Relaxed structures from a DFT study of an ordered alloy with Ge on 1 of 32 Si sites in Si (Fd-3m); neutral Si31Ge cell of symmetry I-43m, in tension along [111]

They can include metastable forms, forms that only their symmetry keeps from distorting, and reference structures, such as a clean host or a free molecule. Many lattices were held, and may come from another functional.

The crystal with its guest (Si31Ge), relaxed in r2SCAN with its tensile strain held at 1% and its other strains free:
{"group": "R3m", "cell": {"a": 15.379, "c": 9.528}, "sites": [["Ge", "3a", 0, 0, 0.0006], ["Si", "3a", 0, 0, 0.2533], ["Si", "9b", 0, 0.5, 0.0005], ["Si", "9b", 0.0835, 0.167, 0.6666], ["Si", "9b", 0.0846, 0.1691, 0.915], ["Si", "9b", 0.1668, 0.3335, 0.5825], ["Si", "9b", 0.1669, 0.0834, 0.5833], ["Si", "9b", 0.167, 0.0835, 0.3345], ["Si", "18c", 0.0001, 0.2505, 0.0004], ["Si", "18c", 0.0003, 0.25, 0.2495]]}

The crystal with its guest (Si31Ge), relaxed in r2SCAN with its tensile strain held at 2.5% and its other strains free:
{"group": "R3m", "cell": {"a": 15.344, "c": 9.669}, "sites": [["Ge", "3a", 0, 0, 0.0011], ["Si", "3a", 0, 0, 0.2526], ["Si", "9b", 0, 0.5, 0.0011], ["Si", "9b", 0.0835, 0.1671, 0.6672], ["Si", "9b", 0.0846, 0.1692, 0.9143], ["Si", "9b", 0.1668, 0.3336, 0.5819], ["Si", "9b", 0.1669, 0.0834, 0.5827], ["Si", "9b", 0.167, 0.0835, 0.3351], ["Si", "18c", 0.0001, 0.2505, 0.001], ["Si", "18c", 0.0003, 0.25, 0.2489]]}

The crystal with its guest (Si31Ge), relaxed in r2SCAN with its tensile strain held at 5% and its other strains free:
{"group": "R3m", "cell": {"a": 15.291, "c": 9.905}, "sites": [["Ge", "3a", 0, 0, 0.0019], ["Si", "3a", 0, 0, 0.2519], ["Si", "9b", 0, 0.5, 0.0019], ["Si", "9b", 0.0836, 0.1671, 0.668], ["Si", "9b", 0.0846, 0.1692, 0.9136], ["Si", "9b", 0.1668, 0.3336, 0.5811], ["Si", "9b", 0.1669, 0.0834, 0.5819], ["Si", "9b", 0.167, 0.0835, 0.3359], ["Si", "18c", 0.0001, 0.2505, 0.0017], ["Si", "18c", 0.0003, 0.25, 0.2482]]}

The crystal with its guest (Si31Ge), relaxed in r2SCAN with its tensile strain held at 7.5% and its other strains free:
{"group": "R3m", "cell": {"a": 15.249, "c": 10.141}, "sites": [["Ge", "3a", 0, 0, 0.0039], ["Si", "3a", 0, 0, 0.2524], ["Si", "9b", 0.0002, 0.5001, 0.0024], ["Si", "9b", 0.0835, 0.1671, 0.6685], ["Si", "9b", 0.0845, 0.169, 0.9131], ["Si", "9b", 0.1668, 0.3335, 0.5806], ["Si", "9b", 0.167, 0.0835, 0.5816], ["Si", "9b", 0.1672, 0.0836, 0.3367], ["Si", "18c", 0.0001, 0.2506, 0.0018], ["Si", "18c", 0.0003, 0.2499, 0.2474]]}

The crystal with its guest (Si31Ge), relaxed in r2SCAN with its tensile strain held at 10% and its other strains free:
{"group": "R3m", "cell": {"a": 15.216, "c": 10.377}, "sites": [["Ge", "3a", 0, 0, 0.0042], ["Si", "3a", 0, 0, 0.2526], ["Si", "9b", 0.0003, 0.5001, 0.0024], ["Si", "9b", 0.0835, 0.1671, 0.6687], ["Si", "9b", 0.0845, 0.169, 0.9129], ["Si", "9b", 0.1667, 0.3335, 0.5803], ["Si", "9b", 0.167, 0.0835, 0.5816], ["Si", "9b", 0.1672, 0.0836, 0.337], ["Si", "18c", 0.0001, 0.2505, 0.0019], ["Si", "18c", 0.0002, 0.2499, 0.2472]]}

The crystal with its guest (Si31Ge), relaxed in r2SCAN with its tensile strain held at 12.5% and its other strains free:
{"group": "R3m", "cell": {"a": 15.195, "c": 10.612}, "sites": [["Ge", "3a", 0, 0, 0.0034], ["Si", "3a", 0, 0, 0.2523], ["Si", "9b", 0.0001, 0.5, 0.0024], ["Si", "9b", 0.0835, 0.167, 0.6684], ["Si", "9b", 0.0846, 0.1691, 0.9129], ["Si", "9b", 0.1667, 0.3335, 0.5806], ["Si", "9b", 0.167, 0.0835, 0.5813], ["Si", "9b", 0.1672, 0.0836, 0.3364], ["Si", "18c", 0.0001, 0.2504, 0.0019], ["Si", "18c", 0.0003, 0.2501, 0.2478]]}

The crystal with its guest (Si31Ge), relaxed in r2SCAN with its tensile strain held at 15% and its other strains free:
{"group": "R3m", "cell": {"a": 15.178, "c": 10.848}, "sites": [["Ge", "3a", 0, 0, 0.003], ["Si", "3a", 0, 0, 0.2529], ["Si", "9b", 0.0836, 0.1671, 0.6682], ["Si", "9b", 0.0846, 0.1692, 0.9134], ["Si", "9b", 0.1667, 0.3334, 0.3354], ["Si", "9b", 0.1668, 0.3335, 0.5811], ["Si", "9b", 0.1668, 0.0834, 0.5818], ["Si", "9b", 0.1672, 0.0836, 0.3362], ["Si", "18c", 0.0001, 0.2506, 0.0012], ["Si", "18c", 0.0004, 0.25, 0.2482]]}

The crystal with its guest (Si31Ge), relaxed in r2SCAN with its tensile strain held at 20% and its other strains free:
{"group": "R3m", "cell": {"a": 15.144, "c": 11.32}, "sites": [["Ge", "3a", 0, 0, 0.0009], ["Si", "3a", 0, 0, 0.2551], ["Si", "9b", 0.0002, 0.5001, 0.0004], ["Si", "9b", 0.0836, 0.1672, 0.6658], ["Si", "9b", 0.0846, 0.1692, 0.9138], ["Si", "9b", 0.1669, 0.3337, 0.5825], ["Si", "9b", 0.167, 0.0835, 0.5839], ["Si", "9b", 0.1673, 0.0836, 0.3351], ["Si", "18c", 0.0002, 0.2503, 0.9994], ["Si", "18c", 0.0003, 0.2499, 0.2504]]}

The crystal with its guest (Si31Ge), relaxed in r2SCAN with its tensile strain held at 22.5% and its other strains free:
{"group": "R3m", "cell": {"a": 15.142, "c": 11.556}, "sites": [["Ge", "3a", 0, 0, 0.998], ["Si", "3a", 0, 0, 0.2564], ["Si", "9b", 0, 0.5, 0.9996], ["Si", "9b", 0.0836, 0.1671, 0.6653], ["Si", "9b", 0.0847, 0.1694, 0.9154], ["Si", "9b", 0.1667, 0.3335, 0.5841], ["Si", "9b", 0.1669, 0.0834, 0.5854], ["Si", "9b", 0.1672, 0.0836, 0.3342], ["Si", "18c", 0.0002, 0.2505, 0.9971], ["Si", "18c", 0.0004, 0.2498, 0.2518]]}

The crystal with its guest (Si31Ge), relaxed in r2SCAN with its tensile strain held at 17.5% and its other strains free:
{"group": "R3m", "cell": {"a": 15.159, "c": 11.084}, "sites": [["Ge", "3a", 0, 0, 0.0016], ["Si", "3a", 0, 0, 0.2537], ["Si", "9b", 0.0002, 0.5001, 0.0016], ["Si", "9b", 0.0836, 0.1671, 0.6677], ["Si", "9b", 0.0846, 0.1693, 0.9134], ["Si", "9b", 0.1667, 0.3334, 0.5818], ["Si", "9b", 0.1669, 0.0835, 0.5832], ["Si", "9b", 0.1672, 0.0836, 0.3356], ["Si", "18c", 0.0001, 0.2505, 0.0002], ["Si", "18c", 0.0004, 0.25, 0.249]]}

The crystal with its guest (Si31Ge), relaxed in PBEsol with its tensile strain held at 1% and its other strains free:
{"group": "R3m", "cell": {"a": 15.365, "c": 9.52}, "sites": [["Ge", "3a", 0, 0, 0.0006], ["Si", "3a", 0, 0, 0.2532], ["Si", "9b", 0, 0.5, 0.0005], ["Si", "9b", 0.0835, 0.167, 0.6666], ["Si", "9b", 0.0846, 0.1691, 0.9149], ["Si", "9b", 0.1668, 0.3335, 0.5825], ["Si", "9b", 0.1669, 0.0834, 0.5832], ["Si", "9b", 0.167, 0.0835, 0.3345], ["Si", "18c", 0, 0.2505, 0.0004], ["Si", "18c", 0.0003, 0.25, 0.2495]]}

The crystal with its guest (Si31Ge), relaxed in PBEsol with its tensile strain held at 2.5% and its other strains free:
{"group": "R3m", "cell": {"a": 15.325, "c": 9.662}, "sites": [["Ge", "3a", 0, 0, 0.0014], ["Si", "3a", 0, 0, 0.2526], ["Si", "9b", 0, 0.5, 0.0012], ["Si", "9b", 0.0835, 0.167, 0.6673], ["Si", "9b", 0.0846, 0.1691, 0.9143], ["Si", "9b", 0.1668, 0.3335, 0.5818], ["Si", "9b", 0.1669, 0.0834, 0.5825], ["Si", "9b", 0.167, 0.0835, 0.3352], ["Si", "18c", 0.0001, 0.2505, 0.0011], ["Si", "18c", 0.0003, 0.25, 0.2488]]}

The crystal with its guest (Si31Ge), relaxed in PBEsol with its tensile strain held at 5% and its other strains free:
{"group": "R3m", "cell": {"a": 15.266, "c": 9.897}, "sites": [["Ge", "3a", 0, 0, 0.0025], ["Si", "3a", 0, 0, 0.2519], ["Si", "9b", 0, 0.5, 0.0022], ["Si", "9b", 0.0835, 0.167, 0.6682], ["Si", "9b", 0.0846, 0.1691, 0.9134], ["Si", "9b", 0.1668, 0.3335, 0.581], ["Si", "9b", 0.1669, 0.0835, 0.5816], ["Si", "9b", 0.1671, 0.0835, 0.3361], ["Si", "18c", 0.0001, 0.2505, 0.0019], ["Si", "18c", 0.0003, 0.25, 0.2478]]}

The crystal with its guest (Si31Ge), relaxed in PBEsol with its tensile strain held at 7.5% and its other strains free:
{"group": "R3m", "cell": {"a": 15.217, "c": 10.133}, "sites": [["Ge", "3a", 0, 0, 0.0036], ["Si", "3a", 0, 0, 0.2517], ["Si", "9b", 0.0001, 0.5, 0.0027], ["Si", "9b", 0.0835, 0.1671, 0.6688], ["Si", "9b", 0.0846, 0.1691, 0.9127], ["Si", "9b", 0.1668, 0.3336, 0.5803], ["Si", "9b", 0.1669, 0.0835, 0.5811], ["Si", "9b", 0.1672, 0.0836, 0.3368], ["Si", "18c", 0.0001, 0.2505, 0.0024], ["Si", "18c", 0.0003, 0.25, 0.2472]]}

The crystal with its guest (Si31Ge), relaxed in PBEsol with its tensile strain held at 10% and its other strains free:
{"group": "R3m", "cell": {"a": 15.173, "c": 10.369}, "sites": [["Ge", "3a", 0, 0, 0.0036], ["Si", "3a", 0, 0, 0.2511], ["Si", "9b", 0.0001, 0.5001, 0.0033], ["Si", "9b", 0.0835, 0.167, 0.6691], ["Si", "9b", 0.0846, 0.1692, 0.9124], ["Si", "9b", 0.1667, 0.3335, 0.5802], ["Si", "9b", 0.167, 0.0835, 0.5806], ["Si", "9b", 0.1672, 0.0836, 0.3371], ["Si", "18c", 0.0001, 0.2505, 0.0027], ["Si", "18c", 0.0003, 0.25, 0.2469]]}

The crystal with its guest (Si31Ge), relaxed in PBEsol with its tensile strain held at 12.5% and its other strains free:
{"group": "R3m", "cell": {"a": 15.134, "c": 10.604}, "sites": [["Ge", "3a", 0, 0, 0.004], ["Si", "3a", 0, 0, 0.2513], ["Si", "9b", 0.0001, 0.5, 0.0034], ["Si", "9b", 0.0835, 0.167, 0.6694], ["Si", "9b", 0.0846, 0.1693, 0.9121], ["Si", "9b", 0.1668, 0.3335, 0.58], ["Si", "9b", 0.167, 0.0835, 0.5806], ["Si", "9b", 0.1673, 0.0836, 0.3375], ["Si", "18c", 0.0001, 0.2506, 0.0027], ["Si", "18c", 0.0004, 0.25, 0.2467]]}

The crystal with its guest (Si31Ge), relaxed in PBEsol with its tensile strain held at 15% and its other strains free:
{"group": "R3m", "cell": {"a": 15.113, "c": 10.84}, "sites": [["Ge", "3a", 0, 0, 0.0039], ["Si", "3a", 0, 0, 0.2523], ["Si", "9b", 0.0001, 0.5001, 0.0029], ["Si", "9b", 0.0836, 0.1671, 0.6689], ["Si", "9b", 0.0846, 0.1692, 0.9122], ["Si", "9b", 0.1668, 0.3336, 0.5801], ["Si", "9b", 0.167, 0.0835, 0.5811], ["Si", "9b", 0.1674, 0.0837, 0.3373], ["Si", "18c", 0.0002, 0.2505, 0.0022], ["Si", "18c", 0.0003, 0.25, 0.2472]]}

The crystal with its guest (Si31Ge), relaxed in PBEsol with its tensile strain held at 17.5% and its other strains free:
{"group": "R3m", "cell": {"a": 15.084, "c": 11.076}, "sites": [["Ge", "3a", 0, 0, 0.003], ["Si", "3a", 0, 0, 0.253], ["Si", "9b", 0.0001, 0.5001, 0.0025], ["Si", "9b", 0.0836, 0.1671, 0.6682], ["Si", "9b", 0.0846, 0.1693, 0.9123], ["Si", "9b", 0.1668, 0.3336, 0.5806], ["Si", "9b", 0.167, 0.0835, 0.5816], ["Si", "9b", 0.1674, 0.0837, 0.3369], ["Si", "18c", 0.0001, 0.2504, 0.0017], ["Si", "18c", 0.0003, 0.25, 0.2479]]}

The crystal with its guest (Si31Ge), relaxed in PBEsol with its tensile strain held at 22.5% and its other strains free:
{"group": "R3m", "cell": {"a": 15.021, "c": 11.547}, "sites": [["Ge", "3a", 0, 0, 0.0006], ["Si", "3a", 0, 0, 0.2549], ["Si", "9b", 0.0001, 0.5, 0.0013], ["Si", "9b", 0.0836, 0.1672, 0.6668], ["Si", "9b", 0.0847, 0.1695, 0.913], ["Si", "9b", 0.1668, 0.3337, 0.5818], ["Si", "9b", 0.1671, 0.0835, 0.5831], ["Si", "9b", 0.1675, 0.0837, 0.3359], ["Si", "18c", 0.0001, 0.2504, 0.9999], ["Si", "18c", 0.0003, 0.2498, 0.2499]]}

The crystal with its guest (Si31Ge), relaxed in PBEsol with its tensile strain held at 20% and its other strains free:
{"group": "R3m", "cell": {"a": 15.052, "c": 11.311}, "sites": [["Ge", "3a", 0, 0, 0.0013], ["Si", "3a", 0, 0, 0.2539], ["Si", "9b", 0.0003, 0.5001, 0.0022], ["Si", "9b", 0.0836, 0.1672, 0.6682], ["Si", "9b", 0.0847, 0.1695, 0.9124], ["Si", "9b", 0.1667, 0.3335, 0.5812], ["Si", "9b", 0.167, 0.0835, 0.5831], ["Si", "9b", 0.1675, 0.0837, 0.3364], ["Si", "18c", 0.0001, 0.2504, 0.0005], ["Si", "18c", 0.0004, 0.2499, 0.2486]]}

The crystal with its guest (Si31Ge), relaxed in RPBE with its tensile strain held at 1% and its other strains free:
{"group": "R3m", "cell": {"a": 15.549, "c": 9.632}, "sites": [["Ge", "3a", 0, 0, 0.0006], ["Si", "3a", 0, 0, 0.2541], ["Si", "9b", 0, 0.5, 0.0005], ["Si", "9b", 0.0836, 0.1671, 0.6664], ["Si", "9b", 0.0848, 0.1697, 0.9147], ["Si", "9b", 0.1668, 0.3336, 0.5824], ["Si", "9b", 0.1669, 0.0835, 0.5834], ["Si", "9b", 0.167, 0.0835, 0.3347], ["Si", "18c", 0.0001, 0.2506, 0.0003], ["Si", "18c", 0.0003, 0.25, 0.2495]]}

The crystal with its guest (Si31Ge), relaxed in RPBE with its tensile strain held at 2.5% and its other strains free:
{"group": "R3m", "cell": {"a": 15.515, "c": 9.775}, "sites": [["Ge", "3a", 0, 0, 0.0013], ["Si", "3a", 0, 0, 0.2536], ["Si", "9b", 0, 0.5, 0.0011], ["Si", "9b", 0.0836, 0.1672, 0.667], ["Si", "9b", 0.0848, 0.1697, 0.9141], ["Si", "9b", 0.1668, 0.3336, 0.5819], ["Si", "9b", 0.1669, 0.0835, 0.5828], ["Si", "9b", 0.1671, 0.0835, 0.3353], ["Si", "18c", 0.0001, 0.2506, 0.0009], ["Si", "18c", 0.0004, 0.25, 0.2489]]}

The crystal with its guest (Si31Ge), relaxed in RPBE with its tensile strain held at 5% and its other strains free:
{"group": "R3m", "cell": {"a": 15.466, "c": 10.013}, "sites": [["Ge", "3a", 0, 0, 0.0023], ["Si", "3a", 0, 0, 0.2531], ["Si", "9b", 0, 0.5, 0.0018], ["Si", "9b", 0.0836, 0.1672, 0.6677], ["Si", "9b", 0.0848, 0.1697, 0.9133], ["Si", "9b", 0.1668, 0.3336, 0.5811], ["Si", "9b", 0.167, 0.0835, 0.582], ["Si", "9b", 0.1671, 0.0836, 0.3361], ["Si", "18c", 0.0001, 0.2506, 0.0015], ["Si", "18c", 0.0004, 0.25, 0.2482]]}

The crystal with its guest (Si31Ge), relaxed in RPBE with its tensile strain held at 7.5% and its other strains free:
{"group": "R3m", "cell": {"a": 15.426, "c": 10.252}, "sites": [["Ge", "3a", 0, 0, 0.0029], ["Si", "3a", 0, 0, 0.2529], ["Si", "9b", 0.0001, 0.5, 0.0023], ["Si", "9b", 0.0836, 0.1672, 0.6682], ["Si", "9b", 0.0848, 0.1697, 0.9128], ["Si", "9b", 0.1668, 0.3336, 0.5807], ["Si", "9b", 0.167, 0.0835, 0.5816], ["Si", "9b", 0.1672, 0.0836, 0.3366], ["Si", "18c", 0.0001, 0.2506, 0.0018], ["Si", "18c", 0.0004, 0.25, 0.2478]]}

The crystal with its guest (Si31Ge), relaxed in RPBE with its tensile strain held at 10% and its other strains free:
{"group": "R3m", "cell": {"a": 15.397, "c": 10.49}, "sites": [["Ge", "3a", 0, 0, 0.0031], ["Si", "3a", 0, 0, 0.253], ["Si", "9b", 0.0001, 0.5, 0.0025], ["Si", "9b", 0.0836, 0.1672, 0.6683], ["Si", "9b", 0.0849, 0.1697, 0.9126], ["Si", "9b", 0.1668, 0.3336, 0.5805], ["Si", "9b", 0.167, 0.0835, 0.5815], ["Si", "9b", 0.1672, 0.0836, 0.3368], ["Si", "18c", 0.0001, 0.2506, 0.0019], ["Si", "18c", 0.0004, 0.25, 0.2477]]}

The crystal with its guest (Si31Ge), relaxed in RPBE with its tensile strain held at 12.5% and its other strains free:
{"group": "R3m", "cell": {"a": 15.377, "c": 10.729}, "sites": [["Ge", "3a", 0, 0, 0.0027], ["Si", "3a", 0, 0, 0.2533], ["Si", "9b", 0.0001, 0.5, 0.0023], ["Si", "9b", 0.0836, 0.1672, 0.6681], ["Si", "9b", 0.0849, 0.1698, 0.9126], ["Si", "9b", 0.1668, 0.3336, 0.5807], ["Si", "9b", 0.167, 0.0835, 0.5818], ["Si", "9b", 0.1672, 0.0836, 0.3368], ["Si", "18c", 0.0002, 0.2506, 0.0016], ["Si", "18c", 0.0004, 0.25, 0.2479]]}

The crystal with its guest (Si31Ge), relaxed in RPBE with its tensile strain held at 15% and its other strains free:
{"group": "R3m", "cell": {"a": 15.362, "c": 10.967}, "sites": [["Ge", "3a", 0, 0, 0.0022], ["Si", "3a", 0, 0, 0.254], ["Si", "9b", 0.0001, 0.5001, 0.0019], ["Si", "9b", 0.0836, 0.1672, 0.6676], ["Si", "9b", 0.0849, 0.1698, 0.9128], ["Si", "9b", 0.1668, 0.3336, 0.5812], ["Si", "9b", 0.167, 0.0835, 0.5823], ["Si", "9b", 0.1673, 0.0836, 0.3365], ["Si", "18c", 0.0002, 0.2506, 0.0009], ["Si", "18c", 0.0004, 0.2499, 0.2485]]}

The crystal with its guest (Si31Ge), relaxed in RPBE with its tensile strain held at 20% and its other strains free:
{"group": "R3m", "cell": {"a": 15.329, "c": 11.444}, "sites": [["Ge", "3a", 0, 0, 0.9998], ["Si", "3a", 0, 0, 0.257], ["Si", "9b", 0.0001, 0.5, 0.0004], ["Si", "9b", 0.0836, 0.1673, 0.6659], ["Si", "9b", 0.0849, 0.1699, 0.9135], ["Si", "9b", 0.1668, 0.3337, 0.5825], ["Si", "9b", 0.167, 0.0835, 0.5842], ["Si", "9b", 0.1674, 0.0837, 0.3354], ["Si", "18c", 0.0002, 0.2505, 0.9987], ["Si", "18c", 0.0004, 0.2499, 0.2509]]}

The crystal with its guest (Si31Ge), relaxed in RPBE with its tensile strain held at 22.5% and its other strains free:
{"group": "R3m", "cell": {"a": 15.334, "c": 11.682}, "sites": [["Ge", "3a", 0, 0, 0.9963], ["Si", "3a", 0, 0, 0.2595], ["Si", "9b", 0.0001, 0.5, 0.9994], ["Si", "9b", 0.0837, 0.1673, 0.6644], ["Si", "9b", 0.085, 0.17, 0.9139], ["Si", "9b", 0.1668, 0.3336, 0.5839], ["Si", "9b", 0.1671, 0.0835, 0.586], ["Si", "9b", 0.1674, 0.0837, 0.3347], ["Si", "18c", 0.0002, 0.2504, 0.9963], ["Si", "18c", 0.0004, 0.2497, 0.2531]]}

The crystal with its guest (Si31Ge), relaxed in RPBE with its tensile strain held at 17.5% and its other strains free:
{"group": "R3m", "cell": {"a": 15.341, "c": 11.206}, "sites": [["Ge", "3a", 0, 0, 0.0007], ["Si", "3a", 0, 0, 0.2552], ["Si", "9b", 0.0002, 0.5001, 0.0015], ["Si", "9b", 0.0836, 0.1673, 0.6673], ["Si", "9b", 0.085, 0.1699, 0.9128], ["Si", "9b", 0.1668, 0.3335, 0.5818], ["Si", "9b", 0.167, 0.0835, 0.5836], ["Si", "9b", 0.1673, 0.0837, 0.3359], ["Si", "18c", 0.0002, 0.2505, 0.9998], ["Si", "18c", 0.0004, 0.2499, 0.2494]]}
